Relaxed structures from a DFT study of the reaction SnCl4(g) → SnCl3* + Cl* (dissociative adsorption; the two halves go to neighbouring atoms of two dimers in one row) at whichever two nearby dimer atoms give the lowest path (bare Ge and bare Ge) on clean Ge(001)-2×1

They can include metastable forms and reference structures, such as a clean host or a free molecule. Learned potentials proposed many of the starting structures, and made any amorphous part.

A slab (Cl4Ge112H32Sn), relaxed in r2SCAN+rVV10 with the first 64 atoms held:
149
Lattice="16.001 0 0 0 16.001 0 0 0 30" pbc="T T F"
H 2 0.829 6
H 6 0.829 6
H 10.001 0.829 6
H 14.001 0.829 6
H 2 3.171 6
H 6 3.171 6
H 10.001 3.171 6
H 14.001 3.171 6
H 2 4.829 6
H 6 4.829 6
H 10.001 4.829 6
H 14.001 4.829 6
H 2 7.171 6
H 6 7.171 6
H 10.001 7.171 6
H 14.001 7.171 6
H 2 8.83 6
H 6 8.83 6
H 10.001 8.83 6
H 14.001 8.83 6
H 2 11.172 6
H 6 11.172 6
H 10.001 11.172 6
H 14.001 11.172 6
H 2 12.83 6
H 6 12.83 6
H 10.001 12.83 6
H 14.001 12.83 6
H 2 15.172 6
H 6 15.172 6
H 10.001 15.172 6
H 14.001 15.172 6
Ge 2 2 7
Ge 6 2 7
Ge 10.001 2 7
Ge 14.001 2 7
Ge 2 6 7
Ge 6 6 7
Ge 10.001 6 7
Ge 14.001 6 7
Ge 2 10.001 7
Ge 6 10.001 7
Ge 10.001 10.001 7
Ge 14.001 10.001 7
Ge 2 14.001 7
Ge 6 14.001 7
Ge 10.001 14.001 7
Ge 14.001 14.001 7
Ge 0 2 8.414
Ge 4 2 8.414
Ge 8.001 2 8.414
Ge 12.001 2 8.414
Ge 0 6 8.414
Ge 4 6 8.414
Ge 8.001 6 8.414
Ge 12.001 6 8.414
Ge 0 10.001 8.414
Ge 4 10.001 8.414
Ge 8.001 10.001 8.414
Ge 12.001 10.001 8.414
Ge 0 14.001 8.414
Ge 4 14.001 8.414
Ge 8.001 14.001 8.414
Ge 12.001 14.001 8.414
Ge 7.969 0.004 9.826
Ge 12.07 0.009 9.829
Ge 4.01 3.999 9.819
Ge 7.945 4.001 9.823
Ge 12.043 4 9.817
Ge 15.953 4 9.822
Ge 4.033 8.004 9.816
Ge 7.968 7.996 9.836
Ge 12.05 7.994 9.844
Ge 15.981 8 9.817
Ge 4.011 12 9.828
Ge 7.946 12.001 9.832
Ge 12.04 11.998 9.818
Ge 15.955 12.001 9.826
Ge 4.035 15.999 9.813
Ge 15.996 15.999 9.823
Ge 9.997 4.001 11.121
Ge 2.007 8.005 11.149
Ge 10.003 11.991 11.122
Ge 10.025 15.984 11.136
Ge 1.977 3.993 11.154
Ge 10.008 8.037 11.18
Ge 1.974 11.997 11.163
Ge 2.024 15.978 11.165
Ge 5.973 4.002 11.318
Ge 13.991 4.005 11.334
Ge 5.994 8.03 11.315
Ge 14.03 8.024 11.33
Ge 5.972 12 11.332
Ge 13.988 12 11.329
Ge 5.995 15.981 11.306
Ge 14.043 15.984 11.328
Ge 2.006 1.99 12.539
Ge 10.011 2.026 12.522
Ge 1.995 5.997 12.528
Ge 2.005 9.988 12.538
Ge 10.029 13.981 12.496
Ge 10.009 5.958 12.551
Ge 9.959 10.045 12.567
Ge 2.037 13.991 12.563
Ge 5.931 1.986 12.749
Ge 5.923 6.018 12.748
Ge 14.049 1.989 12.775
Ge 14.042 6.02 12.78
Ge 5.959 10.007 12.808
Ge 14.008 10.016 12.809
Ge 5.968 14.003 12.789
Ge 14.034 13.99 12.803
Ge 8.12 13.93 14.001
Ge 11.952 1.824 14.082
Ge 8.026 1.908 14.052
Ge 0.114 2.111 14.144
Ge 0.108 5.885 14.138
Ge 3.884 6.146 14.144
Ge 8.008 6.145 14.06
Ge 11.958 6.231 14.11
Ge 3.866 9.888 14.117
Ge 11.896 9.892 14.134
Ge 8.059 10.096 14.116
Ge 0.1 10.156 14.147
Ge 11.921 14.151 14.11
Ge 3.9 1.845 14.156
Ge 0.118 13.837 14.153
Ge 3.901 14.07 14.164
Ge 3.018 3.995 14.915
Ge 8.844 4.032 14.859
Ge 11.318 4.027 14.892
Ge 1.009 8.023 14.909
Ge 11.032 12.03 14.944
Ge 1.014 15.972 14.923
Ge 3.139 11.961 15.233
Ge 8.94 15.928 15.213
Ge 8.874 8.093 15.321
Ge 8.574 12.052 15.583
Ge 0.626 3.999 15.744
Ge 11.445 0.005 15.753
Ge 3.391 8.026 15.755
Ge 11.408 8.041 15.78
Ge 0.619 11.991 15.814
Ge 3.403 15.964 15.762
Sn 6.419 13.439 17.05
Cl 7.847 7.975 17.259
Cl 4.128 11.768 17.301
Cl 7.968 15.909 17.264
Cl 6.893 13.061 19.341
